Relaxed structures from a DFT study of Ti on Rh's site at the 1/2⟨110⟩ edge dislocation in Rh (Fm-3m)

They can include metastable forms and reference structures, such as a clean host or a free molecule. Learned potentials proposed many of the starting structures, and made any amorphous part.

The defect in the dipole's cell (Rh743Ti), relaxed in PBEsol with the first 500 atoms held:
744
Lattice="41.6992 0 0 0.0692 26.1953 2.3156 0 0 9.2623" pbc="T T T"
Rh 16.78 1.034 0.742
Rh 36.153 1.019 0.745
Rh 14 1.176 0.719
Rh 38.925 1.153 0.724
Rh 0.006 1.285 0.7
Rh 11.214 1.309 0.691
Rh 2.791 1.379 0.671
Rh 5.601 1.407 0.656
Rh 8.422 1.389 0.664
Rh 30.493 7.317 0.715
Rh 33.156 7.396 0.716
Rh 35.806 7.503 0.72
Rh 38.43 7.634 0.739
Rh 25.084 0.738 0.801
Rh 27.861 0.737 0.801
Rh 22.314 0.795 0.788
Rh 30.628 0.792 0.788
Rh 19.55 0.901 0.766
Rh 33.389 0.894 0.767
Rh 14.578 7.658 0.751
Rh 12.017 7.824 0.811
Rh 41.007 7.792 0.788
Rh 1.848 7.905 0.868
Rh 4.384 7.889 0.949
Rh 9.481 7.899 0.9
Rh 6.939 7.875 0.963
Rh 7.033 3.547 1.344
Rh 12.718 3.399 1.441
Rh 1.308 3.503 1.411
Rh 9.903 3.521 1.391
Rh 4.162 3.551 1.354
Rh 23.738 2.932 1.529
Rh 26.478 2.904 1.532
Rh 29.216 2.93 1.529
Rh 20.998 3.008 1.517
Rh 31.953 3.004 1.519
Rh 18.252 3.119 1.499
Rh 34.696 3.109 1.502
Rh 37.447 3.234 1.481
Rh 15.493 3.253 1.474
Rh 40.213 3.371 1.452
Rh 31.776 9.541 1.483
Rh 34.407 9.638 1.492
Rh 37.022 9.764 1.509
Rh 13.395 9.936 1.548
Rh 39.62 9.91 1.537
Rh 34.248 16.243 1.51
Rh 36.844 16.389 1.54
Rh 0.509 10.043 1.577
Rh 3.093 10.103 1.615
Rh 5.663 10.103 1.632
Rh 8.229 10.099 1.623
Rh 10.809 10.058 1.59
Rh 39.457 16.518 1.558
Rh 0.388 16.619 1.567
Rh 10.941 16.633 1.568
Rh 3.026 16.684 1.574
Rh 5.665 16.708 1.577
Rh 8.304 16.691 1.575
Rh 5.607 5.671 1.94
Rh 2.731 5.662 2.002
Rh 8.459 5.662 1.965
Rh 11.401 5.601 2.108
Rh 16.992 5.339 2.244
Rh 35.967 5.327 2.25
Rh 14.24 5.472 2.208
Rh 38.702 5.452 2.223
Rh 41.498 5.583 2.156
Rh 7.062 25.436 2.25
Rh 22.426 5.138 2.272
Rh 25.132 5.09 2.277
Rh 27.836 5.09 2.277
Rh 30.541 5.136 2.273
Rh 19.714 5.225 2.262
Rh 33.25 5.219 2.264
Rh 33.052 11.78 2.257
Rh 35.662 11.901 2.276
Rh 38.263 12.043 2.299
Rh 12.157 12.201 2.336
Rh 40.862 12.181 2.328
Rh 35.438 18.519 2.309
Rh 38.056 18.652 2.33
Rh 1.667 18.846 2.336
Rh 40.704 18.763 2.335
Rh 4.334 18.893 2.336
Rh 7.002 18.897 2.336
Rh 9.669 18.858 2.336
Rh 34.92 25 2.33
Rh 37.693 25.135 2.309
Rh 15.367 25.154 2.306
Rh 12.598 25.284 2.283
Rh 40.458 25.262 2.287
Rh 1.52 25.368 2.266
Rh 4.286 25.429 2.251
Rh 9.834 25.385 2.261
Rh 1.765 12.274 2.36
Rh 4.365 12.309 2.383
Rh 6.959 12.308 2.386
Rh 9.555 12.281 2.368
Rh 29.353 24.784 2.384
Rh 32.139 24.871 2.355
Rh 15.391 1.105 3.046
Rh 37.538 1.086 3.05
Rh 12.607 1.247 3.021
Rh 40.314 1.221 3.028
Rh 1.398 1.339 3
Rh 4.191 1.401 2.976
Rh 7.014 1.404 2.972
Rh 9.82 1.358 2.991
Rh 29.16 7.291 3.031
Rh 31.826 7.352 3.031
Rh 34.484 7.447 3.033
Rh 15.878 7.583 3.05
Rh 37.122 7.566 3.042
Rh 34.305 14.039 3.05
Rh 26.473 0.73 3.118
Rh 20.932 0.843 3.093
Rh 23.698 0.76 3.112
Rh 29.246 0.758 3.112
Rh 32.009 0.839 3.093
Rh 18.166 0.966 3.069
Rh 34.77 0.955 3.071
Rh 13.291 7.742 3.093
Rh 39.725 7.71 3.074
Rh 0.58 7.864 3.14
Rh 36.904 14.182 3.078
Rh 39.507 14.319 3.099
Rh 0.423 14.427 3.116
Rh 10.9 14.44 3.12
Rh 3.044 14.491 3.131
Rh 5.663 14.512 3.139
Rh 8.281 14.496 3.134
Rh 36.52 20.767 3.131
Rh 39.245 20.887 3.111
Rh 0.26 20.987 3.099
Rh 11.084 21.003 3.098
Rh 2.967 21.057 3.092
Rh 5.671 21.086 3.089
Rh 8.376 21.067 3.091
Rh 3.115 7.908 3.229
Rh 10.748 7.88 3.169
Rh 33.753 20.635 3.176
Rh 5.66 7.875 3.282
Rh 8.213 7.888 3.255
Rh 2.727 3.541 3.696
Rh 5.598 3.55 3.658
Rh 8.47 3.543 3.677
Rh 11.318 3.47 3.736
Rh 25.108 2.911 3.847
Rh 27.847 2.91 3.847
Rh 22.369 2.965 3.84
Rh 30.584 2.962 3.841
Rh 19.627 3.06 3.824
Rh 33.324 3.054 3.827
Rh 16.875 3.184 3.803
Rh 36.07 3.17 3.808
Rh 14.108 3.325 3.774
Rh 38.828 3.302 3.783
Rh 41.604 3.441 3.75
Rh 33.093 9.586 3.803
Rh 35.717 9.698 3.815
Rh 38.323 9.835 3.837
Rh 35.545 16.317 3.842
Rh 1.567 23.199 3.843
Rh 9.782 23.215 3.841
Rh 4.304 23.256 3.836
Rh 7.043 23.263 3.835
Rh 12.102 10.006 3.884
Rh 40.914 9.983 3.872
Rh 1.802 10.084 3.913
Rh 4.38 10.106 3.942
Rh 6.945 10.101 3.946
Rh 9.517 10.087 3.924
Rh 38.149 16.457 3.866
Rh 40.77 16.573 3.879
Rh 1.706 16.656 3.886
Rh 4.346 16.701 3.892
Rh 6.985 16.704 3.892
Rh 9.623 16.667 3.887
Rh 32.239 22.713 3.938
Rh 35.018 22.852 3.903
Rh 37.778 22.985 3.877
Rh 12.524 23.124 3.856
Rh 40.526 23.104 3.858
Rh 9.921 5.642 4.338
Rh 4.181 5.672 4.271
Rh 7.027 5.668 4.258
Rh 1.252 5.631 4.398
Rh 15.623 5.404 4.545
Rh 12.839 5.542 4.488
Rh 40.089 5.519 4.515
Rh 23.779 5.109 4.591
Rh 26.484 5.084 4.593
Rh 29.188 5.107 4.591
Rh 21.071 5.178 4.583
Rh 31.895 5.173 4.585
Rh 18.355 5.279 4.57
Rh 34.607 5.27 4.573
Rh 37.33 5.388 4.554
Rh 34.359 11.836 4.581
Rh 36.964 11.971 4.602
Rh 39.562 12.115 4.629
Rh 34.145 18.441 4.602
Rh 36.742 18.589 4.638
Rh 39.378 18.711 4.65
Rh 16.755 25.083 4.633
Rh 36.308 25.068 4.635
Rh 13.981 25.221 4.61
Rh 39.076 25.2 4.614
Rh 0.14 25.319 4.592
Rh 11.216 25.34 4.587
Rh 2.901 25.405 4.573
Rh 5.673 25.44 4.565
Rh 8.449 25.417 4.569
Rh 0.464 12.235 4.659
Rh 10.856 12.248 4.668
Rh 3.066 12.298 4.689
Rh 5.662 12.311 4.703
Rh 8.256 12.3 4.695
Rh 0.334 18.808 4.651
Rh 11.001 18.823 4.651
Rh 3 18.874 4.652
Rh 5.669 18.9 4.652
Rh 8.336 18.883 4.652
Rh 30.748 24.82 4.686
Rh 33.53 24.933 4.658
Rh 0.006 1.285 5.331
Rh 11.214 1.309 5.322
Rh 2.791 1.379 5.302
Rh 5.601 1.407 5.287
Rh 8.422 1.389 5.295
Rh 30.493 7.317 5.347
Rh 33.156 7.396 5.347
Rh 25.084 0.738 5.432
Rh 27.861 0.737 5.432
Rh 22.314 0.795 5.419
Rh 30.628 0.792 5.419
Rh 19.55 0.901 5.397
Rh 33.389 0.894 5.398
Rh 16.78 1.034 5.373
Rh 36.153 1.019 5.376
Rh 14 1.176 5.35
Rh 38.925 1.153 5.355
Rh 35.806 7.503 5.351
Rh 38.43 7.634 5.37
Rh 14.578 7.658 5.382
Rh 12.017 7.824 5.443
Rh 41.007 7.792 5.419
Rh 35.604 14.11 5.38
Rh 38.204 14.253 5.405
Rh 40.813 14.378 5.423
Rh 1.733 14.465 5.44
Rh 9.59 14.474 5.443
Rh 37.885 20.829 5.435
Rh 40.603 20.94 5.42
Rh 1.614 21.026 5.41
Rh 9.729 21.04 5.409
Rh 12.44 20.958 5.419
Rh 4.32 21.077 5.406
Rh 7.023 21.083 5.405
Rh 1.848 7.905 5.5
Rh 9.481 7.899 5.531
Rh 4.354 14.506 5.452
Rh 6.972 14.509 5.454
Rh 35.145 20.702 5.464
Rh 4.384 7.889 5.58
Rh 6.939 7.875 5.594
Rh 1.308 3.503 6.042
Rh 7.033 3.547 5.975
Rh 9.903 3.521 6.022
Rh 4.162 3.551 5.985
Rh 20.998 3.008 6.148
Rh 18.252 3.119 6.13
Rh 34.696 3.109 6.133
Rh 37.447 3.234 6.112
Rh 15.493 3.252 6.105
Rh 12.718 3.399 6.072
Rh 40.213 3.371 6.083
Rh 31.776 9.541 6.114
Rh 34.407 9.638 6.123
Rh 37.022 9.764 6.14
Rh 34.248 16.243 6.141
Rh 5.673 23.266 6.15
Rh 23.738 2.932 6.16
Rh 26.478 2.904 6.163
Rh 29.216 2.93 6.161
Rh 31.953 3.004 6.15
Rh 13.395 9.936 6.179
Rh 39.62 9.91 6.169
Rh 0.509 10.043 6.208
Rh 3.093 10.103 6.246
Rh 10.809 10.058 6.221
Rh 36.844 16.389 6.171
Rh 39.457 16.518 6.189
Rh 0.388 16.619 6.198
Rh 10.941 16.633 6.199
Rh 3.026 16.684 6.205
Rh 5.665 16.708 6.208
Rh 8.304 16.691 6.206
Rh 33.633 22.782 6.235
Rh 36.4 22.92 6.205
Rh 39.153 23.047 6.183
Rh 13.897 23.066 6.181
Rh 0.198 23.155 6.166
Rh 2.935 23.233 6.154
Rh 8.413 23.245 6.153
Rh 11.152 23.174 6.163
Rh 5.663 10.103 6.263
Rh 8.229 10.099 6.254
Rh 2.731 5.662 6.633
Rh 5.607 5.671 6.571
Rh 8.459 5.662 6.597
Rh 11.401 5.601 6.739
Rh 14.24 5.472 6.839
Rh 41.498 5.583 6.787
Rh 22.426 5.138 6.903
Rh 25.132 5.09 6.908
Rh 27.836 5.09 6.908
Rh 30.541 5.136 6.904
Rh 19.714 5.225 6.893
Rh 33.25 5.219 6.895
Rh 16.992 5.339 6.875
Rh 35.967 5.327 6.881
Rh 38.702 5.452 6.854
Rh 33.052 11.78 6.888
Rh 35.662 11.901 6.907
Rh 38.263 12.043 6.93
Rh 35.438 18.519 6.94
Rh 37.693 25.135 6.94
Rh 15.367 25.154 6.937
Rh 12.598 25.284 6.914
Rh 40.458 25.262 6.919
Rh 1.52 25.368 6.897
Rh 4.286 25.429 6.883
Rh 7.062 25.436 6.881
Rh 9.834 25.385 6.892
Rh 12.157 12.201 6.967
Rh 40.862 12.181 6.959
Rh 1.765 12.274 6.991
Rh 4.365 12.309 7.014
Rh 6.959 12.308 7.017
Rh 9.555 12.281 6.999
Rh 38.056 18.652 6.961
Rh 1.667 18.846 6.967
Rh 40.704 18.763 6.967
Rh 4.334 18.893 6.967
Rh 7.002 18.897 6.967
Rh 9.669 18.858 6.967
Rh 29.353 24.784 7.015
Rh 32.139 24.871 6.986
Rh 34.92 25 6.961
Rh 1.398 1.339 7.631
Rh 4.191 1.401 7.607
Rh 7.014 1.404 7.603
Rh 9.82 1.358 7.622
Rh 26.473 0.73 7.749
Rh 20.932 0.843 7.724
Rh 23.698 0.76 7.743
Rh 29.246 0.758 7.742
Rh 32.009 0.839 7.724
Rh 18.166 0.966 7.7
Rh 34.77 0.955 7.702
Rh 15.391 1.105 7.677
Rh 37.538 1.086 7.681
Rh 12.607 1.247 7.652
Rh 40.314 1.221 7.659
Rh 29.16 7.291 7.662
Rh 31.826 7.352 7.662
Rh 34.484 7.447 7.663
Rh 15.878 7.583 7.681
Rh 37.122 7.566 7.673
Rh 13.291 7.742 7.723
Rh 39.725 7.71 7.705
Rh 34.305 14.039 7.682
Rh 36.904 14.182 7.709
Rh 39.507 14.319 7.73
Rh 0.423 14.427 7.747
Rh 39.245 20.887 7.742
Rh 0.26 20.987 7.73
Rh 11.084 21.003 7.729
Rh 2.967 21.057 7.723
Rh 5.671 21.086 7.721
Rh 8.376 21.067 7.722
Rh 0.58 7.864 7.771
Rh 10.748 7.88 7.8
Rh 10.9 14.44 7.751
Rh 3.044 14.491 7.762
Rh 5.663 14.512 7.77
Rh 8.281 14.496 7.765
Rh 33.753 20.635 7.808
Rh 36.52 20.767 7.763
Rh 3.115 7.909 7.86
Rh 5.66 7.875 7.913
Rh 8.213 7.888 7.885
Rh 2.727 3.541 8.327
Rh 5.598 3.55 8.288
Rh 8.47 3.543 8.308
Rh 16.874 3.183 8.434
Rh 36.07 3.17 8.439
Rh 14.108 3.325 8.405
Rh 38.828 3.302 8.414
Rh 41.604 3.441 8.381
Rh 11.318 3.469 8.366
Rh 33.093 9.586 8.434
Rh 35.717 9.698 8.446
Rh 25.108 2.911 8.478
Rh 27.847 2.91 8.478
Rh 22.369 2.965 8.471
Rh 30.584 2.962 8.472
Rh 19.627 3.06 8.455
Rh 33.324 3.054 8.457
Rh 38.323 9.835 8.468
Rh 12.102 10.006 8.515
Rh 40.914 9.983 8.503
Rh 1.802 10.084 8.544
Rh 35.545 16.317 8.473
Rh 38.149 16.457 8.497
Rh 40.77 16.573 8.51
Rh 1.706 16.656 8.517
Rh 4.346 16.701 8.523
Rh 6.985 16.704 8.523
Rh 9.623 16.667 8.518
Rh 35.018 22.852 8.534
Rh 37.778 22.985 8.508
Rh 12.524 23.124 8.487
Rh 40.526 23.104 8.489
Rh 1.567 23.199 8.474
Rh 9.782 23.215 8.472
Rh 4.304 23.256 8.467
Rh 7.043 23.263 8.466
Rh 4.38 10.106 8.573
Rh 6.945 10.101 8.577
Rh 9.517 10.087 8.555
Rh 32.239 22.713 8.569
Rh 4.181 5.672 8.902
Rh 7.027 5.668 8.889
Rh 1.251 5.631 9.029
Rh 9.921 5.642 8.969
Rh 12.839 5.542 9.119
Rh 40.089 5.519 9.145
Rh 23.779 5.109 9.221
Rh 26.484 5.084 9.224
Rh 29.188 5.107 9.222
Rh 21.071 5.178 9.214
Rh 31.895 5.173 9.216
Rh 18.355 5.279 9.201
Rh 34.607 5.27 9.204
Rh 15.623 5.404 9.176
Rh 37.33 5.388 9.185
Rh 34.359 11.836 9.212
Rh 36.964 11.971 9.233
Rh 34.145 18.441 9.233
Rh 13.981 25.221 9.241
Rh 39.076 25.2 9.245
Rh 0.14 25.319 9.223
Rh 11.216 25.34 9.218
Rh 2.901 25.405 9.204
Rh 5.673 25.44 9.196
Rh 8.449 25.417 9.2
Rh 39.562 12.115 9.259
Rh 0.464 12.235 9.29
Rh 10.856 12.248 9.299
Rh 3.066 12.298 9.32
Rh 5.662 12.311 9.334
Rh 8.256 12.3 9.326
Rh 36.742 18.589 9.269
Rh 39.378 18.711 9.28
Rh 0.334 18.808 9.282
Rh 11.001 18.823 9.282
Rh 3 18.874 9.282
Rh 5.669 18.9 9.283
Rh 8.336 18.883 9.282
Rh 30.748 24.82 9.317
Rh 33.53 24.933 9.288
Rh 16.755 25.083 9.264
Rh 36.308 25.068 9.266
Rh 35.604 14.11 10.011
Rh 38.204 14.253 10.035
Rh 1.614 21.026 10.041
Rh 9.729 21.04 10.04
Rh 12.44 20.958 10.05
Rh 4.32 21.078 10.036
Rh 7.023 21.083 10.036
Rh 40.813 14.378 10.054
Rh 1.733 14.465 10.071
Rh 4.354 14.506 10.083
Rh 6.972 14.509 10.085
Rh 9.59 14.474 10.074
Rh 35.145 20.702 10.095
Rh 37.885 20.829 10.066
Rh 40.603 20.94 10.051
Rh 36.4 22.92 10.836
Rh 39.153 23.047 10.813
Rh 13.897 23.066 10.812
Rh 0.198 23.155 10.796
Rh 2.935 23.233 10.785
Rh 8.413 23.245 10.784
Rh 11.152 23.174 10.794
Rh 5.673 23.266 10.781
Rh 33.633 22.782 10.866
Rh 22.492 7.32 0.715
Rh 25.158 7.275 0.715
Rh 27.826 7.275 0.715
Rh 19.832 7.402 0.717
Rh 17.189 7.516 0.725
Rh 29.08 16.067 1.434
Rh 21.223 9.545 1.484
Rh 23.86 9.483 1.476
Rh 26.498 9.464 1.473
Rh 29.138 9.482 1.477
Rh 18.598 9.649 1.495
Rh 15.987 9.782 1.515
Rh 21.364 16.126 1.456
Rh 31.662 16.116 1.469
Rh 18.776 16.252 1.505
Rh 16.177 16.405 1.539
Rh 13.567 16.536 1.557
Rh 25.236 18.298 2.093
Rh 27.79 18.287 2.095
Rh 25.192 11.668 2.228
Rh 27.812 11.663 2.228
Rh 30.432 11.699 2.24
Rh 22.689 18.273 2.155
Rh 30.329 18.264 2.171
Rh 20.152 18.367 2.241
Rh 22.575 11.689 2.252
Rh 19.961 11.79 2.256
Rh 17.351 11.915 2.276
Rh 14.753 12.064 2.303
Rh 32.867 18.36 2.255
Rh 17.589 18.529 2.301
Rh 14.973 18.67 2.327
Rh 12.329 18.78 2.334
Rh 18.148 25.01 2.329
Rh 23.723 24.789 2.386
Rh 26.541 24.765 2.397
Rh 20.932 24.876 2.358
Rh 23.825 7.292 3.03
Rh 26.492 7.27 3.03
Rh 21.16 7.356 3.031
Rh 18.507 7.456 3.035
Rh 21.311 13.936 3.017
Rh 23.91 13.879 2.988
Rh 26.504 13.863 2.975
Rh 29.102 13.87 2.988
Rh 31.705 13.924 3.018
Rh 18.712 14.049 3.046
Rh 16.116 14.198 3.077
Rh 13.513 14.337 3.1
Rh 16.528 20.783 3.134
Rh 13.799 20.906 3.111
Rh 19.301 20.644 3.19
Rh 22.214 20.536 3.333
Rh 30.871 20.531 3.307
Rh 25.114 20.506 3.419
Rh 27.955 20.498 3.418
Rh 25.239 16.074 3.733
Rh 27.797 16.067 3.736
Rh 22.541 9.511 3.795
Rh 25.18 9.469 3.789
Rh 27.818 9.467 3.789
Rh 30.458 9.506 3.795
Rh 19.909 9.594 3.804
Rh 17.289 9.712 3.819
Rh 14.689 9.858 3.845
Rh 22.652 16.091 3.759
Rh 30.371 16.081 3.764
Rh 20.052 16.181 3.8
Rh 32.956 16.172 3.805
Rh 17.472 16.33 3.839
Rh 14.873 16.474 3.864
Rh 12.255 16.589 3.878
Rh 20.827 22.715 3.945
Rh 18.039 22.864 3.906
Rh 15.275 23.003 3.877
Rh 23.67 22.633 4.004
Rh 26.541 22.623 4.025
Rh 29.408 22.626 3.994
Rh 23.957 18.279 4.432
Rh 26.512 18.298 4.401
Rh 29.062 18.267 4.444
Rh 26.503 11.66 4.541
Rh 29.122 11.676 4.549
Rh 21.42 18.296 4.515
Rh 31.596 18.295 4.531
Rh 21.265 11.742 4.569
Rh 23.886 11.681 4.555
Rh 31.743 11.733 4.564
Rh 18.651 11.847 4.58
Rh 16.05 11.988 4.604
Rh 13.455 12.137 4.635
Rh 18.877 18.446 4.595
Rh 16.285 18.604 4.634
Rh 13.654 18.729 4.647
Rh 22.325 24.823 4.689
Rh 25.129 24.771 4.71
Rh 27.952 24.768 4.708
Rh 19.54 24.94 4.659
Rh 22.492 7.321 5.344
Rh 25.158 7.275 5.346
Rh 27.824 7.278 5.347
Rh 19.832 7.402 5.348
Rh 22.611 13.903 5.318
Rh 25.209 13.865 5.297
Rh 27.801 13.863 5.297
Rh 30.403 13.889 5.317
Rh 20.01 13.982 5.349
Rh 33.006 13.975 5.35
Rh 17.19 7.519 5.356
Rh 17.415 14.123 5.38
Rh 14.816 14.27 5.405
Rh 12.208 14.394 5.426
Rh 15.161 20.847 5.436
Rh 32.337 20.574 5.541
Rh 17.908 20.714 5.472
Rh 20.739 20.577 5.563
Rh 23.694 20.521 5.706
Rh 26.531 20.501 5.744
Rh 29.397 20.506 5.696
Rh 26.506 16.069 6.047
Rh 21.225 9.544 6.116
Rh 23.859 9.482 6.108
Rh 26.498 9.463 6.105
Rh 29.138 9.482 6.108
Rh 18.598 9.65 6.127
Rh 15.987 9.782 6.146
Rh 21.365 16.122 6.108
Rh 23.937 16.076 6.065
Rh 29.08 16.066 6.059
Rh 31.662 16.115 6.099
Rh 18.775 16.248 6.136
Rh 16.177 16.404 6.166
Rh 13.567 16.535 6.187
Rh 19.43 22.786 6.239
Rh 16.655 22.935 6.206
Rh 25.11 22.633 6.336
Rh 27.973 22.62 6.333
Rh 22.24 22.657 6.287
Rh 30.833 22.655 6.278
Rh 25.225 18.292 6.726
Rh 27.788 18.281 6.73
Rh 22.68 18.272 6.794
Rh 30.328 18.263 6.801
Rh 25.201 11.649 6.856
Rh 22.576 11.709 6.874
Rh 27.814 11.663 6.859
Rh 30.433 11.698 6.871
Rh 19.952 11.772 6.885
Rh 17.349 11.915 6.908
Rh 14.753 12.063 6.935
Rh 20.152 18.358 6.879
Rh 32.866 18.36 6.886
Rh 17.587 18.527 6.936
Rh 14.973 18.67 6.958
Rh 12.329 18.78 6.965
Rh 23.722 24.789 7.017
Rh 26.542 24.766 7.028
Rh 20.932 24.875 6.988
Rh 18.147 25.011 6.961
Rh 21.314 13.94 7.65
Rh 23.905 13.891 7.623
Rh 26.504 13.86 7.607
Rh 29.102 13.867 7.619
Rh 31.704 13.924 7.649
Rh 23.824 7.293 7.661
Rh 26.492 7.269 7.661
Rh 21.161 7.357 7.662
Rh 18.507 7.455 7.666
Rh 18.713 14.048 7.678
Rh 16.116 14.197 7.707
Rh 13.514 14.337 7.732
Rh 13.799 20.906 7.742
Rh 19.313 20.64 7.823
Rh 16.529 20.783 7.766
Rh 30.872 20.531 7.937
Rh 22.218 20.535 7.963
Rh 27.955 20.499 8.047
Rh 25.114 20.504 8.053
Rh 22.541 9.516 8.427
Rh 25.178 9.467 8.423
Rh 27.818 9.467 8.422
Rh 30.458 9.507 8.426
Rh 19.909 9.591 8.437
Ti 22.657 16.116 8.386
Rh 25.21 16.072 8.364
Rh 27.806 16.066 8.367
Rh 30.365 16.08 8.394
Rh 20.086 16.176 8.431
Rh 32.951 16.171 8.436
Rh 17.29 9.712 8.451
Rh 14.689 9.858 8.477
Rh 17.465 16.33 8.471
Rh 14.88 16.473 8.495
Rh 12.259 16.589 8.509
Rh 18.04 22.862 8.536
Rh 15.275 23.003 8.508
Rh 23.669 22.633 8.632
Rh 29.408 22.625 8.625
Rh 20.83 22.717 8.573
Rh 26.539 22.623 8.658
Rh 26.517 18.297 9.029
Rh 21.423 18.3 9.142
Rh 23.97 18.274 9.075
Rh 29.065 18.269 9.076
Rh 21.268 11.744 9.195
Rh 23.884 11.684 9.18
Rh 26.5 11.662 9.172
Rh 29.121 11.676 9.18
Rh 31.743 11.733 9.195
Rh 18.655 11.848 9.212
Rh 16.052 11.988 9.236
Rh 31.597 18.294 9.163
Rh 18.873 18.442 9.226
Rh 13.455 12.137 9.266
Rh 16.284 18.606 9.266
Rh 13.654 18.729 9.278
Rh 22.326 24.824 9.32
Rh 25.129 24.77 9.341
Rh 27.952 24.768 9.34
Rh 19.539 24.94 9.289
Rh 22.611 13.906 9.943
Rh 25.204 13.871 9.924
Rh 27.801 13.865 9.924
Rh 30.402 13.889 9.949
Rh 20.015 13.988 9.976
Rh 33.005 13.975 9.981
Rh 17.415 14.125 10.008
Rh 14.816 14.271 10.036
Rh 12.208 14.394 10.057
Rh 17.912 20.715 10.102
Rh 15.161 20.848 10.068
Rh 20.737 20.601 10.208
Rh 32.335 20.574 10.173
Rh 23.669 20.516 10.341
Rh 29.397 20.506 10.327
Rh 26.532 20.503 10.373
Rh 23.933 16.081 10.674
Rh 26.507 16.073 10.678
Rh 16.656 22.935 10.836
Rh 22.242 22.667 10.922
Rh 30.833 22.656 10.91
Rh 19.432 22.788 10.87
Rh 25.105 22.626 10.967
Rh 27.974 22.62 10.964
